Relaxed structures from a DFT study of the gas-phase reaction MoOF4 + Si(NH2)(OSiH3)3 → MoO(NHSi(OSiH3)3)F3 + HF; second reactant: a molecular model of an amino group on oxide, surface modeled: silicon oxynitride

They can include metastable forms and fragments. Learned potentials proposed many of the starting structures.

A free molecule (3 F, 10 H, 1 Mo, 1 N, 4 O and 4 Si atoms, singlet), relaxed in ωB97X-D3(BJ):
23
pbc="F F F"
Mo 2.104 -0.436 0.839
F 2.417 -0.938 -0.942
F 2.908 1.167 0.278
F 1.551 0.618 2.286
N 0.494 -1.475 0.9
H 0.413 -2.392 1.314
Si -0.739 -0.584 0.094
O -1.982 -0.185 1.029
Si -2.164 0.755 2.381
H -1.556 2.085 2.131
H -1.506 0.097 3.534
H -3.618 0.892 2.626
O -1.279 -1.284 -1.246
Si -0.576 -1.768 -2.667
H 0.352 -2.892 -2.403
H 0.153 -0.621 -3.261
H -1.669 -2.203 -3.566
O 0.231 0.701 -0.224
Si 0.318 2.169 -1.011
H -1.036 2.431 -1.561
H 1.307 2.062 -2.102
H 0.686 3.204 -0.025
O 3.192 -1.402 1.596

The reactants' complex (4 F, 11 H, 1 Mo, 1 N, 4 O and 4 Si atoms, singlet), relaxed in ωB97X-D3(BJ):
25
pbc="F F F"
Mo -1.732 0.627 2.363
F -0.108 0.418 3.223
F -3.061 0.344 1.11
F -2.355 -0.849 3.286
F -0.84 1.657 1.084
O -2.402 1.829 3.257
N -0.769 -1.172 1.079
H -0.227 -1.706 1.755
H -1.566 -1.75 0.822
Si 0.198 -0.76 -0.331
O 1.48 0.075 0.16
Si 2.184 1.507 0.57
H 1.939 1.805 1.997
H 3.641 1.348 0.335
H 1.662 2.596 -0.288
O 0.701 -2.15 -0.994
Si 1.791 -2.572 -2.155
H 2.008 -1.43 -3.08
H 3.078 -2.943 -1.516
H 1.248 -3.732 -2.901
O -0.75 0.011 -1.371
Si -1.39 1.411 -1.956
H -1.679 1.186 -3.394
H -0.41 2.513 -1.816
H -2.643 1.736 -1.241
